Relaxed surfaces of Y23Ir20 (R-3m)

Miller indices refer to the conventional cell with roughly a = 4.8 Å, c = 136.0 Å. A slab's termination, or an adsorbate's site, needn't be the most stable one. Unless it was free, the lattice is the bulk crystal's, which may come from another functional.

A (11-23) slab (100 Ir and 115 Y atoms), relaxed in r2SCAN with the first 77 atoms held:
215
Lattice="8.3393 0 0 -1.3899 45.3681 0 0 0 27.2172" pbc="T T F"
Y 1.39 36.964 11.517
Ir 4.17 37.948 11.569
Y 6.949 38.911 11.62
Ir 1.39 39.913 11.673
Y 4.17 40.906 11.726
Ir 6.949 41.88 11.778
Y 1.39 42.877 11.831
Ir 4.17 43.871 11.884
Y 6.949 44.857 11.936
Ir 2.78 0.475 11.988
Y 5.56 1.469 12.041
Ir 0 2.466 12.094
Y 2.78 3.44 12.146
Ir 5.56 4.433 12.199
Y 0 5.436 12.252
Ir 2.78 6.399 12.303
Y 5.56 7.382 12.355
Y 2.78 9.311 12.458
Ir 5.56 10.301 12.51
Y 0 11.26 12.561
Ir 2.78 12.265 12.615
Y 5.56 13.256 12.668
Ir 0 14.227 12.719
Y 2.78 15.229 12.772
Ir 5.56 16.231 12.826
Y 0 17.202 12.877
Ir 2.78 18.193 12.93
Y 5.56 19.197 12.983
Ir 0 20.159 13.034
Y 2.78 21.145 13.087
Y 0 23.074 13.189
Ir 2.78 24.06 13.242
Y 5.56 25.021 13.293
Ir 0 26.026 13.346
Y 2.78 27.017 13.399
Ir 5.56 27.987 13.45
Y 0 28.99 13.504
Ir 2.78 29.992 13.557
Y 5.56 30.962 13.608
Ir 0 31.953 13.661
Y 2.78 32.959 13.714
Ir 5.56 33.918 13.765
Y 0 34.907 13.818
Y 5.56 36.836 13.921
Ir 0 37.82 13.973
Y 2.78 38.783 14.024
Ir 5.56 39.785 14.077
Y 0 40.778 14.13
Ir 2.78 41.752 14.182
Y 5.56 42.749 14.235
Ir 0 43.743 14.288
Y 2.78 44.729 14.34
Ir 6.949 0.348 14.392
Y 1.39 1.341 14.445
Ir 4.17 2.338 14.498
Y 6.949 3.312 14.55
Ir 1.39 4.305 14.603
Y 4.17 5.308 14.656
Ir 6.949 6.271 14.707
Y 1.39 7.255 14.759
Y 6.949 9.183 14.862
Ir 1.39 10.173 14.914
Y 4.17 11.132 14.965
Ir 6.949 12.138 15.019
Y 1.39 13.128 15.071
Ir 4.17 14.099 15.123
Y 6.949 15.101 15.176
Ir 1.39 16.103 15.23
Y 4.17 17.074 15.281
Ir 6.949 18.065 15.334
Y 1.39 19.07 15.387
Ir 4.17 20.031 15.438
Y 6.949 21.017 15.491
Y 4.17 22.946 15.593
Ir 6.949 23.932 15.646
Y 1.39 24.893 15.697
Ir 4.17 25.898 15.75
Y 3.197 10 7.551
Y 0.115 11.744 7.723
Y 5.608 13.712 7.791
Y 2.795 15.571 7.913
Ir 5.717 10.962 7.987
Ir 2.822 12.587 7.99
Y 0.035 17.486 8.023
Ir 0.043 14.571 8.11
Ir 5.597 16.578 8.206
Y 5.571 19.371 8.158
Y 2.688 21.342 8.214
Ir 2.839 18.502 8.3
Y 0.061 23.445 8.325
Ir 0.028 20.485 8.434
Y 5.546 25.45 8.476
Y 2.737 27.302 8.55
Ir 2.733 24.27 8.628
Y -0.003 29.256 8.641
Ir -0.062 26.273 8.715
Ir 5.521 28.263 8.817
Y 5.595 31.206 8.76
Ir 2.814 30.225 8.922
Y 2.786 33.059 8.889
Ir 0.057 32.22 9.035
Y -0.065 35.082 8.972
Y 5.632 37.176 9.063
Ir 5.601 34.221 9.164
Y 2.75 39.174 9.235
Y -0.055 41.078 9.293
Ir -0.037 38.007 9.374
Ir 5.477 40.003 9.439
Y 5.538 43.038 9.388
Ir 2.721 41.986 9.545
Y 2.776 44.984 9.499
Y 1.408 1.56 9.604
Y 6.986 3.516 9.709
Ir -0.023 43.959 9.654
Ir 6.958 0.599 9.758
Y 4.178 5.438 9.831
Ir 4.217 2.59 9.863
Y 1.283 7.423 9.895
Y 6.876 9.4 9.879
Ir 1.423 10.356 9.921
Ir 1.455 4.555 9.968
Ir 6.95 6.481 10.121
Y 4.191 11.523 10.243
Ir 6.977 12.433 10.204
Y 1.391 13.418 10.302
Ir 4.169 14.431 10.256
Y 6.963 15.39 10.393
Ir 1.403 16.393 10.365
Y 4.174 17.346 10.503
Ir 6.969 18.348 10.48
Y 1.389 19.327 10.598
Ir 4.19 20.304 10.565
Y 6.951 21.306 10.65
Y 4.163 23.208 10.735
Ir 6.923 24.219 10.771
Y 1.384 25.172 10.906
Ir 4.15 26.172 10.89
Y 6.942 27.175 11.015
Ir 1.38 28.121 10.986
Y 4.167 29.12 11.113
Ir 6.954 30.127 11.094
Y 1.392 31.066 11.222
Ir 4.184 32.076 11.209
Y 6.95 33.068 11.329
Ir 1.413 34.038 11.31
Y 4.174 35.043 11.374
Y 6.956 26.914 15.778
Ir 1.388 27.849 15.912
Y 4.172 28.86 15.891
Ir 6.956 29.86 16.021
Y 1.393 30.806 15.991
Ir 4.182 31.81 16.114
Y 6.948 32.811 16.1
Ir 1.406 33.769 16.231
Y 4.165 34.78 16.266
Y 1.376 36.692 16.37
Ir 4.133 37.691 16.446
Y 6.933 38.668 16.413
Ir 1.355 39.652 16.535
Y 4.144 40.668 16.518
Ir 6.921 41.595 16.645
Y 1.369 42.616 16.638
Y 6.946 44.554 16.743
Y 5.563 1.159 16.837
Ir 4.152 43.582 16.754
Ir 2.777 0.183 16.857
Y 2.796 3.132 16.919
Ir 0.017 2.12 16.96
Ir 5.546 4.128 17.018
Y -0.003 5.025 16.973
Ir 5.578 10.083 17.094
Ir 2.74 12.008 17.249
Ir 2.768 6.205 17.301
Y 5.66 7.155 17.343
Y 2.907 9.137 17.322
Ir -0.022 13.988 17.349
Y 0.014 11.118 17.382
Y 5.545 13.03 17.496
Ir 5.601 15.992 17.458
Y 2.784 14.976 17.597
Ir 2.846 17.986 17.567
Ir 0.029 19.975 17.632
Y 0.04 16.928 17.701
Y 5.573 18.809 17.777
Ir 2.751 23.752 17.834
Y 2.714 20.811 17.932
Y 0.066 22.891 18.038
Ir -0.063 25.75 17.97
Y 5.554 24.909 18.086
Ir 5.525 27.742 18.073
Y 2.751 26.769 18.236
Ir 2.813 29.715 18.185
Ir 0.053 31.712 18.29
Y 0.004 28.724 18.362
Ir 5.588 33.714 18.372
Y 5.595 30.677 18.453
Y 2.782 32.537 18.526
Ir -0.06 37.508 18.58
Y -0.085 34.545 18.68
Ir 5.467 39.502 18.708
Y 5.619 36.653 18.788
Ir 2.693 41.481 18.829
Y 2.743 38.667 18.857
Ir -0.032 43.418 18.944
Y -0.071 40.528 18.997
Ir 5.568 45.349 19.035
Ir 4.157 1.991 19.12
Y 5.516 42.459 19.123
Ir 1.375 3.959 19.227
Ir 6.834 5.58 19.229
Y 2.775 44.424 19.225
Y 1.402 0.959 19.322
Y 6.932 2.82 19.439
Y 4.089 4.803 19.496
Y 1.007 6.561 19.653

A (1 0 -1 25) slab (80 Ir and 92 Y atoms), relaxed in r2SCAN:
172
Lattice="4.8147 0 0 -2.4073 57.0948 0 0 0 28.3746" pbc="T T F"
Y 2.407 22.393 7.705
Y 0 47.527 7.916
Y 0 15.318 7.98
Ir 0 6.758 8.156
Ir 2.407 31.692 8.167
Y 2.407 40.242 8.208
Y 2.407 8.112 8.269
Ir 0 24.061 8.306
Y 0 33.087 8.278
Ir 2.407 16.871 8.548
Ir 2.407 49.059 8.507
Y 2.407 25.826 8.582
Y 0 0.791 8.745
Y 0 18.647 8.724
Y 0 50.858 8.728
Ir 0 41.881 8.76
Ir 0 9.778 8.94
Ir 2.407 34.731 9
Y 2.407 43.722 8.977
Y 2.407 11.481 9.101
Ir 0 27.325 9.215
Y 0 36.437 9.186
Ir 2.407 2.419 9.286
Y 0 4.318 9.436
Ir 2.407 20.318 9.424
Y 2.407 29.23 9.37
Ir 2.407 52.449 9.49
Ir 0 45.263 9.65
Ir 0 13.1 9.747
Y 0 54.163 9.721
Ir 2.407 38.097 9.868
Y 0 21.85 9.97
Ir 2.407 5.829 10.125
Ir 0 30.774 10.092
Y 2.407 46.87 10.181
Y 2.407 14.65 10.251
Y 0 39.622 10.432
Ir 2.407 55.801 10.446
Ir 0 16.304 10.628
Ir 0 48.493 10.587
Y 0 7.516 10.685
Y 2.407 32.438 10.691
Y 0 25.094 10.923
Y 2.407 0.244 11.003
Ir 2.407 9.161 11.042
Y 2.407 17.892 11.148
Ir 0 34.099 11.073
Y 2.407 50.132 11.104
Ir 2.407 26.75 11.307
Y 0 42.852 11.345
Y 0 10.754 11.532
Ir 0 51.762 11.549
Ir 0 19.475 11.638
Y 2.407 35.672 11.598
Y 0 28.409 11.779
Y 2.407 3.481 11.868
Ir 2.407 44.464 11.852
Ir 2.407 12.322 12.016
Ir 0 37.25 12.105
Y 2.407 53.357 12.108
Y 2.407 21.131 12.198
Ir 2.407 29.973 12.313
Ir 0 5.091 12.377
Y 0 46.089 12.433
Y 0 13.957 12.538
Ir 0 54.947 12.636
Ir 0 22.776 12.742
Y 2.407 38.901 12.652
Y 2.407 6.719 12.885
Y 0 31.664 12.868
Ir 2.407 47.728 12.948
Ir 2.407 15.572 13.037
Y 2.407 24.4 13.188
Ir 0 40.535 13.199
Y 2.407 56.633 13.227
Ir 0 8.395 13.444
Y 0 49.393 13.404
Y 0 17.198 13.494
Ir 2.407 33.306 13.476
Y 2.407 42.155 13.642
Ir 2.407 1.177 13.778
Y 2.407 10.031 13.857
Y 0 34.923 13.937
Ir 2.407 50.986 13.945
Ir 2.407 18.805 13.987
Y 2.407 27.661 14.142
Y 0 2.789 14.232
Ir 0 11.645 14.388
Ir 2.407 36.558 14.43
Y 0 52.622 14.437
Y 0 20.419 14.517
Ir 0 29.273 14.596
Y 2.407 45.39 14.733
Y 2.407 13.252 14.88
Ir 2.407 22.055 14.931
Ir 2.407 54.239 14.899
Y 0 38.152 14.971
Y 2.407 30.912 15.147
Y 0 6.05 15.186
Ir 0 47.009 15.176
Ir 0 14.877 15.338
Ir 2.407 39.817 15.426
Y 0 23.731 15.49
Y 0 55.881 15.507
Ir 2.407 7.674 15.633
Ir 0 32.598 15.739
Y 2.407 48.644 15.722
Y 2.407 16.493 15.837
Y 0 41.456 15.942
Ir 2.407 25.359 15.998
Ir 0 0.477 16.062
Y 0 9.319 16.177
Y 2.407 34.188 16.267
Ir 0 50.295 16.269
Ir 0 18.128 16.359
Y 0 26.969 16.506
Ir 2.407 43.08 16.523
Y 2.407 2.041 16.596
Ir 2.407 10.975 16.736
Y 2.407 19.696 16.843
Ir 0 35.783 16.826
Y 2.407 51.872 16.777
Y 0 44.693 17.03
Ir 0 3.699 17.068
Y 0 12.558 17.227
Ir 0 21.289 17.332
Y 2.407 37.412 17.271
Ir 0 53.445 17.301
Y 0 30.206 17.372
Y 2.407 5.356 17.452
Ir 2.407 14.146 17.746
Y 2.407 22.934 17.69
Y 2.407 55.107 17.684
Ir 0 39.052 17.788
Ir 2.407 31.743 17.929
Y 0 47.923 17.942
Y 0 15.8 18.123
Ir 0 24.621 18.249
Y 2.407 40.674 18.194
Ir 0 56.771 18.283
Y 2.407 8.6 18.405
Ir 2.407 49.447 18.506
Ir 2.407 17.35 18.627
Y 0 33.382 18.654
Ir 0 42.281 18.725
Y 2.407 26.132 18.939
Ir 2.407 35.096 18.885
Y 0 1.22 19.005
Ir 0 10.132 18.951
Ir 0 28.031 19.089
Ir 2.407 3.125 19.16
Y 0 51.107 19.188
Y 0 18.969 19.274
Ir 2.407 20.672 19.435
Y 2.407 43.822 19.398
Ir 2.407 52.814 19.375
Y 2.407 29.659 19.629
Y 0 36.687 19.647
Ir 0 45.663 19.615
Y 2.407 11.803 19.651
Y 0 4.624 19.793
Ir 0 13.579 19.826
Ir 2.407 38.486 19.868
Ir 2.407 6.389 20.069
Y 0 22.338 20.105
Y 0 54.457 20.097
Ir 2.407 23.692 20.218
Y 2.407 47.303 20.167
Ir 2.407 55.853 20.207
Y 2.407 15.132 20.395
Y 0 40.018 20.459
Y 0 8.056 20.67

A (11-29) slab (100 Ir and 115 Y atoms), relaxed in r2SCAN:
215
Lattice="8.3393 0 0 -1.3899 45.8762 0 0 0 27.2979" pbc="T T F"
Y 1.682 36.232 7.616
Y 0.355 22.275 7.797
Y 6.946 37.981 7.935
Y 7.375 8.255 7.973
Y 5.617 24.016 8.141
Ir 4.171 37.209 8.108
Y 4.136 39.98 8.19
Y 4.299 10 8.313
Ir 2.867 23.225 8.312
Ir 1.33 38.799 8.276
Y 2.78 25.992 8.433
Ir 1.552 9.206 8.486
Ir -0.011 24.812 8.499
Y 1.348 41.801 8.508
Y 1.461 11.975 8.605
Ir 6.918 40.75 8.59
Ir 7.01 10.794 8.671
Y -0.035 27.809 8.793
Y 6.946 43.684 8.811
Ir 5.549 26.772 8.853
Ir 4.134 42.738 8.891
Ir 4.23 12.76 9.023
Y 6.986 13.797 8.964
Y 5.514 29.682 9.116
Y 4.23 45.621 9.148
Ir 2.744 28.78 9.204
Ir 1.42 44.628 9.193
Y 4.197 15.675 9.288
Ir 1.427 14.768 9.374
Ir 0.096 0.679 9.542
Y 2.859 1.628 9.48
Ir -0.024 30.628 9.526
Y 2.693 31.589 9.46
Y 1.372 17.576 9.626
Y -0.273 33.438 9.643
Ir 6.997 16.621 9.695
Y 0.042 3.504 9.807
Y 6.75 19.437 9.811
Y 5.301 35.405 9.806
Ir 5.67 2.584 9.884
Ir 5.447 32.49 9.873
Y 5.439 5.408 10.005
Ir 4.129 18.489 10.042
Y 3.988 21.409 9.99
Ir -0.088 36.364 9.956
Ir 2.816 4.458 10.213
Y 2.677 7.387 10.16
Ir 6.928 22.371 10.152
Ir 5.611 8.351 10.326
Y 2.702 37.553 10.424
Ir 5.495 38.417 10.451
Y 1.368 23.551 10.623
Ir 4.149 24.431 10.673
Y -0.076 39.394 10.662
Ir 2.716 40.414 10.741
Y 0.049 9.531 10.795
Ir 2.83 10.416 10.843
Y 6.912 25.399 10.888
Ir 1.348 26.425 10.982
Y 5.527 41.346 10.955
Y 5.594 11.386 11.057
Ir -0.015 42.308 11.051
Ir 0.03 12.411 11.15
Y 4.138 27.344 11.216
Ir 6.922 28.341 11.322
Y 2.783 43.288 11.266
Y 2.819 13.332 11.385
Ir 5.594 44.251 11.369
Ir 5.603 14.332 11.49
Y 1.366 29.295 11.592
Y 0.043 45.184 11.585
Ir 4.243 0.325 11.702
Ir 4.131 30.266 11.692
Y 0.046 15.285 11.76
Y 7.041 1.244 11.95
Ir 2.812 16.257 11.861
Y 6.902 31.231 11.926
Ir 1.472 2.233 12.046
Ir 1.34 32.214 11.987
Y 5.582 17.226 12.094
Ir 0.017 18.205 12.156
Y 4.097 33.152 12.182
Y 4.25 3.203 12.283
Ir 7.03 4.18 12.336
Y 2.766 19.143 12.345
Y 1.297 35.042 12.279
Y 1.438 5.117 12.509
Y -0.041 21.033 12.465
Ir 4.088 36.039 12.499
Y 6.977 7.014 12.647
Y 6.847 36.952 12.591
Ir 2.759 22.031 12.684
Y 5.506 22.95 12.784
Ir 1.439 8.013 12.852
Ir 1.275 37.967 12.863
Y 4.187 8.937 12.952
Y 4.124 38.986 13.032
Ir -0.056 23.961 13.063
Ir 6.963 9.949 13.231
Y 2.758 24.985 13.246
Ir 6.877 39.905 13.155
Y 1.35 40.909 13.328
Y 1.44 10.973 13.414
Ir 5.52 25.9 13.38
Ir 4.201 11.888 13.548
Ir 4.144 41.881 13.484
Y -0.036 26.912 13.565
Y 6.949 42.844 13.649
Y 6.985 12.901 13.733
Ir 2.749 27.924 13.749
Ir 1.415 43.808 13.814
Ir 1.43 13.913 13.918
Y 5.51 28.84 13.884
Y 4.209 44.78 13.97
Y 4.191 14.828 14.052
Ir -0.014 29.863 14.067
Ir -1.317 45.784 14.143
Ir 7.005 15.851 14.235
Y 2.826 0.827 14.266
Y 2.763 30.875 14.346
Ir 5.674 1.846 14.435
Ir 5.511 31.799 14.446
Y 1.443 16.863 14.514
Ir 4.191 17.782 14.614
Y 0.102 2.86 14.707
Y -0.028 32.799 14.651
Ir 2.861 3.774 14.799
Y 6.991 18.78 14.833
Y 5.511 34.696 14.789
Y 5.652 4.771 15.019
Y 4.184 20.67 14.953
Ir -0.081 35.632 14.962
Y 2.699 36.61 15.015
Y 2.853 6.661 15.116
Ir 6.933 21.607 15.142
Y 1.368 22.586 15.204
Ir 5.609 7.599 15.311
Ir 5.477 37.58 15.252
Y -0.092 38.569 15.348
Y 0.047 8.582 15.372
Ir 4.138 23.556 15.437
Y 6.903 24.528 15.538
Ir 2.819 9.546 15.605
Ir 2.707 39.487 15.596
Y 5.583 10.517 15.706
Y 5.517 40.505 15.713
Ir 1.346 25.481 15.807
Y 4.13 26.48 15.913
Ir -0.035 41.438 15.929
Ir 0.027 11.471 15.976
Y 2.777 42.4 16.032
Y 2.812 12.469 16.082
Ir 6.92 27.401 16.148
Y 1.356 28.426 16.241
Ir 5.574 43.381 16.247
Ir 5.601 13.387 16.316
Y 0.032 44.343 16.343
Y 0.037 14.414 16.41
Ir 4.12 29.396 16.455
Y 6.9 30.281 16.503
Y 7.025 0.418 16.636
Ir 2.8 15.382 16.625
Ir 2.843 45.274 16.557
Y 5.582 16.262 16.675
Ir 1.454 1.395 16.847
Y 4.247 2.259 16.874
Ir 1.338 31.461 16.972
Ir 0.021 17.442 17.146
Y 4.273 32.425 17.138
Ir 4.133 35.354 17.085
Ir 7.037 3.449 17.342
Y 2.961 18.404 17.308
Ir 2.821 21.324 17.256
Y 1.511 34.404 17.293
Ir 1.502 7.323 17.425
Ir 1.279 37.228 17.414
Y 1.648 4.408 17.491
Y 0.2 20.376 17.486
Y 6.907 36.309 17.49
Ir -0.048 23.191 17.602
Y 7.222 6.374 17.655
Y 5.577 22.237 17.672
Y 4.257 8.224 17.838
Ir 6.973 9.185 17.772
Y 4.091 38.184 17.818
Ir 6.853 39.134 17.756
Ir 5.522 25.045 17.924
Y 2.752 24.138 18.01
Ir 4.205 11.032 18.094
Y 1.329 40.068 18.15
Ir 4.139 41.061 18.105
Y 1.435 10.13 18.182
Y -0.036 26.016 18.334
Ir 2.72 27.053 18.275
Ir 1.4 13.041 18.445
Ir 1.425 42.951 18.407
Y 6.984 12.003 18.505
Y 6.953 42.004 18.487
Ir -0.061 29.018 18.627
Y 5.488 27.838 18.693
Ir -1.359 44.938 18.708
Ir 6.961 15.001 18.799
Ir 5.398 30.607 18.812
Y 4.211 43.887 18.79
Y 4.169 13.82 18.865
Ir 5.619 1.014 19.022
Ir 4.082 16.587 18.986
Y 2.65 29.813 18.985
Y 1.423 45.709 19.108
Ir 2.778 2.603 19.19
Y 1.333 15.797 19.157
Y -0.426 31.558 19.325
Y 0.004 1.832 19.363
Y 6.594 17.538 19.501
Y 5.268 3.581 19.682

A (01-12) slab (60 Ir and 69 Y atoms), relaxed in r2SCAN with the first 47 atoms held:
129
Lattice="4.8147 0 0 0 45.3894 0 0 0 27.9715" pbc="T T F"
Ir 0 16.053 11.816
Y 2.407 38.68 11.812
Y 0 19.018 11.998
Ir 2.407 41.648 11.994
Y 2.407 44.623 12.176
Ir 2.407 2.21 12.359
Y 0 24.839 12.355
Y 2.407 5.178 12.541
Ir 0 27.804 12.537
Y 0 30.778 12.719
Y 2.407 10.999 12.898
Ir 0 33.732 12.901
Ir 2.407 13.965 13.08
Y 0 36.649 13.08
Y 2.407 16.938 13.263
Ir 0 39.597 13.261
Ir 2.407 19.894 13.444
Y 0 42.559 13.442
Ir 0 0.135 13.624
Y 2.407 22.807 13.623
Y 0 3.098 13.806
Ir 2.407 25.758 13.804
Ir 0 6.055 13.988
Y 2.407 28.721 13.986
Y 0 8.966 14.166
Ir 2.407 31.683 14.167
Ir 0 11.919 14.347
Y 2.407 34.636 14.349
Y 0 14.881 14.529
Ir 2.407 37.547 14.527
Ir 0 17.844 14.711
Y 2.407 40.504 14.709
Y 0 20.795 14.892
Ir 2.407 43.467 14.891
Y 2.407 1.043 15.072
Ir 0 23.708 15.071
Ir 2.407 4.005 15.254
Y 0 26.663 15.252
Y 2.407 6.953 15.435
Ir 0 29.637 15.434
Ir 2.407 9.87 15.614
Y 0 32.603 15.616
Y 2.407 12.824 15.795
Ir 2.407 15.798 15.978
Y 0 38.424 15.974
Y 2.407 18.763 16.16
Ir 0 41.392 16.156
Y 0 39.439 7.652
Y 0 45.056 8.054
Y 2.407 25.587 8.201
Ir 0 42.166 8.154
Ir 0 2.685 8.481
Y 0 5.481 8.498
Y 2.407 31.189 8.608
Y 0 11.744 8.721
Ir 2.407 28.3 8.679
Y 2.407 36.917 8.923
Ir 2.407 34.077 9
Y 0 17.317 9.144
Ir 2.407 39.766 9.127
Ir 0 14.454 9.213
Y 2.407 42.793 9.205
Ir 2.407 0.287 9.503
Ir 0 20.224 9.531
Y 0 23.063 9.474
Y 2.407 3.259 9.567
Ir 0 25.916 9.674
Y 0 28.934 9.751
Ir 2.407 6.258 9.93
Y 2.407 9.196 9.933
Ir 0 31.837 10.053
Y 0 34.796 10.084
Ir 2.407 12.046 10.203
Ir 0 37.857 10.214
Y 2.407 15.069 10.291
Ir 2.407 17.973 10.588
Y 2.407 20.94 10.626
Y 0 40.811 10.618
Ir 0 43.783 10.715
Ir 2.407 24.007 10.757
Y 0 1.32 10.935
Ir 0 4.302 11.093
Y 2.407 26.967 11.16
Y 0 7.218 11.301
Ir 0 10.15 11.278
Ir 2.407 29.943 11.258
Y 2.407 32.887 11.483
Y 0 13.104 11.697
Y 0 44.36 16.31
Ir 0 1.92 16.543
Y 2.407 24.554 16.49
Y 0 4.916 16.657
Ir 2.407 27.5 16.713
Y 2.407 30.477 16.812
Y 0 10.686 17.045
Ir 2.407 33.44 17.212
Ir 0 13.639 17.262
Y 0 16.621 17.356
Y 2.407 36.515 17.35
Ir 2.407 39.485 17.38
Y 2.407 42.401 17.693
Ir 2.407 0.013 17.763
Ir 0 19.581 17.763
Y 0 22.645 17.89
Ir 0 25.606 17.917
Y 2.407 2.893 18.027
Ir 2.407 5.848 18.144
Y 0 28.511 18.221
Ir 0 31.531 18.296
Y 2.407 8.744 18.419
Ir 0 37.232 18.443
Ir 2.407 11.739 18.457
Y 0 34.393 18.489
Y 2.407 14.645 18.768
Ir 2.407 17.669 18.836
Y 0 40.185 18.815
Ir 0 43.051 18.753
Ir 2.407 23.362 18.973
Ir 0 3.645 19.061
Y 2.407 20.521 19.051
Y 0 0.657 19.187
Ir 2.407 29.144 19.293
Y 2.407 26.254 19.362
Ir 0 9.395 19.52
Y 0 6.578 19.622
Ir 0 15.265 19.838
Y 2.407 31.864 19.766
Y 0 12.363 19.902
Y 0 17.981 20.315

A (1 1 -2 12) slab (100 Ir and 115 Y atoms), relaxed in r2SCAN with the first 77 atoms held:
215
Lattice="8.3393 0 0 2.7798 46.3162 0 0 0 26.9742" pbc="T T F"
Y 4.17 6.024 11.434
Ir 9.729 29.22 11.442
Y 8.339 18.097 11.539
Ir 5.56 41.276 11.543
Ir 6.949 7.009 11.643
Y 4.17 30.189 11.648
Ir 2.78 19.063 11.744
Y 8.339 42.25 11.75
Y 1.39 7.98 11.849
Y 5.56 20.004 11.944
Y 9.729 32.078 12.049
Ir 2.78 43.226 11.958
Ir 4.17 8.931 12.051
Ir 8.339 20.988 12.153
Y 5.56 44.18 12.16
Y 6.949 9.912 12.26
Ir 4.17 33.042 12.254
Y 2.78 21.959 12.359
Ir 8.339 45.153 12.367
Ir 1.39 10.894 12.469
Y 6.949 33.985 12.454
Ir 5.56 22.91 12.562
Y 2.78 46.135 12.576
Y 4.17 11.845 12.671
Ir 9.729 34.967 12.663
Ir 2.78 0.762 12.776
Y 8.339 23.892 12.77
Ir 6.949 12.816 12.877
Y 4.17 35.94 12.87
Y 5.56 1.726 12.981
Ir 2.78 24.873 12.979
Y 1.39 13.799 13.086
Ir 6.949 36.894 13.073
Y 5.56 25.824 13.181
Ir 4.17 14.741 13.286
Y 9.729 37.87 13.28
Y 2.78 3.615 13.383
Ir 8.339 26.795 13.387
Y 6.949 15.707 13.492
Ir 4.17 38.844 13.487
Ir 5.56 4.584 13.589
Y 2.78 27.779 13.597
Y 6.949 39.81 13.692
Y 8.339 5.524 13.788
Ir 5.56 28.719 13.796
Y 4.17 17.596 13.893
Ir 9.729 40.776 13.898
Ir 2.78 6.509 13.998
Y 8.339 29.688 14.002
Ir 6.949 18.562 14.099
Y 4.17 41.749 14.105
Y 5.56 7.479 14.204
Y 1.39 19.504 14.299
Ir 6.949 42.726 14.312
Ir 8.339 8.43 14.406
Y 5.56 31.578 14.404
Ir 4.17 20.488 14.508
Y 9.729 43.68 14.515
Y 2.78 9.412 14.615
Ir 8.339 32.541 14.609
Y 6.949 21.459 14.714
Ir 4.17 44.652 14.722
Ir 5.56 10.393 14.823
Y 2.78 33.484 14.809
Ir 1.39 22.409 14.916
Y 6.949 45.635 14.931
Y 8.339 11.344 15.026
Ir 5.56 34.467 15.018
Ir 6.949 0.262 15.131
Y 4.17 23.391 15.125
Ir 2.78 12.315 15.232
Y 8.339 35.439 15.225
Y 1.39 1.225 15.336
Ir 6.949 24.373 15.334
Y 5.56 13.299 15.441
Ir 2.78 36.393 15.427
Y 9.729 25.324 15.536
Y 3.287 23.094 7.716
Y 7.443 35.159 7.836
Ir 6.001 0.136 7.879
Y 0.318 0.598 7.981
Ir 1.767 12.229 8.02
Y 4.441 12.84 8.071
Y 8.518 25.045 8.06
Y 4.325 37.111 8.143
Ir 5.773 24.319 8.162
Ir 2.927 2.003 8.293
Y 5.657 2.751 8.3
Ir 9.94 36.341 8.321
Ir 7.137 14.113 8.399
Y 1.554 14.833 8.396
Y 5.667 26.98 8.438
Ir 2.923 25.803 8.461
Ir 7.052 37.829 8.547
Y 9.785 39.051 8.504
Y 2.897 4.722 8.628
Ir 4.276 15.759 8.828
Y 6.921 16.736 8.762
Ir 8.43 27.832 8.907
Y 2.776 28.654 8.882
Y 6.914 40.82 8.912
Ir 4.193 39.84 8.985
Ir 5.58 5.532 9.11
Y 8.291 6.609 9.104
Y 4.183 18.656 9.148
Y 8.251 30.659 9.213
Ir 5.574 29.76 9.327
Y 4.108 42.743 9.298
Ir 2.686 7.412 9.444
Y 5.475 8.506 9.45
Ir 9.675 41.73 9.369
Ir 6.859 19.471 9.576
Y 1.282 20.551 9.64
Y 5.56 32.588 9.712
Ir 6.812 43.568 9.748
Y 9.619 44.589 9.72
Ir 8.182 9.284 9.833
Y 2.658 10.361 9.825
Ir 3.992 21.458 9.822
Y 6.835 22.431 9.857
Y 4.099 0.189 10.036
Ir 1.404 23.37 10.036
Ir 8.22 33.499 9.977
Y 2.692 34.532 10.028
Ir 5.562 35.431 10.136
Ir 4.071 45.557 10.09
Ir 5.43 11.334 10.176
Y 8.254 12.276 10.155
Ir 7.025 1.252 10.388
Ir 2.818 13.302 10.52
Y 4.211 24.443 10.514
Y 1.459 2.265 10.636
Ir 7.001 25.388 10.606
Y 8.356 36.517 10.625
Ir 2.817 37.429 10.721
Y 5.593 14.303 10.802
Ir 8.382 15.251 10.922
Y 9.751 26.293 10.874
Ir 4.182 27.33 11
Y 5.575 38.384 10.95
Y 6.994 4.088 11.069
Ir 8.334 39.386 11.099
Ir 1.387 5.108 11.205
Y 2.796 16.2 11.172
Y 6.963 28.273 11.288
Y 2.784 40.328 11.36
Y 5.547 37.36 15.61
Y 6.915 3.098 15.697
Ir 8.348 14.206 15.692
Y 2.742 15.242 15.807
Ir 4.165 26.292 15.764
Y 6.92 27.255 15.894
Ir 8.333 38.289 15.879
Ir 1.363 4.048 15.977
Y 2.751 39.297 16.019
Y 4.15 5.058 16.088
Y 8.271 17.059 16.238
Ir 9.682 28.23 16.214
Y 4.067 29.206 16.25
Ir 5.505 40.259 16.254
Ir 6.89 6.005 16.362
Y 8.304 41.169 16.357
Y 1.342 6.944 16.46
Ir 2.712 18.083 16.484
Y 5.637 19.139 16.837
Ir 8.45 20.094 16.782
Ir 2.773 42.257 16.828
Ir 4.145 7.991 16.933
Ir 4.2 32.048 16.891
Y 9.712 31.105 17.02
Y 5.684 43.204 17.019
Ir 8.527 44.169 17.046
Y 7.055 8.953 17.123
Ir 1.555 9.902 17.145
Ir 5.697 22.099 17.127
Y 2.898 21.07 17.153
Y 7.028 33.024 17.249
Ir 9.823 34.06 17.189
Y 2.893 45.082 17.231
Ir 5.647 46.221 17.31
Y 4.298 10.879 17.386
Ir 7.088 11.897 17.433
Ir 2.838 24.021 17.537
Y 8.401 22.902 17.56
Ir 6.96 35.879 17.58
Y 5.539 0.631 17.742
Y 4.205 34.923 17.653
Y 1.471 12.701 17.779
Ir 4.163 13.819 17.777
Y 5.59 24.826 17.939
Ir 8.354 25.818 17.896
Ir 5.52 3.54 18.033
Y 9.739 36.847 18.049
Ir 4.107 37.8 17.971
Y 2.88 2.671 18.119
Y 6.849 14.601 18.25
Ir 5.383 27.819 18.21
Y 2.717 26.737 18.286
Ir 9.598 39.827 18.416
Y 8.265 4.446 18.477
Ir 2.635 5.552 18.502
Y 6.862 38.593 18.464
Y 4.085 16.586 18.575
Ir 6.813 17.326 18.576
Y 8.01 28.551 18.741
Ir 6.723 41.273 18.677
Ir 8.128 7.057 18.84
Y 4.001 40.549 18.821
Y 5.388 6.351 18.883
Y 9.425 18.73 18.889
Ir 3.737 19.214 18.986
Y 5.314 30.57 18.981
Ir 7.916 31.225 19.147
Y 9.232 42.508 19.142
Y 2.285 8.293 19.243
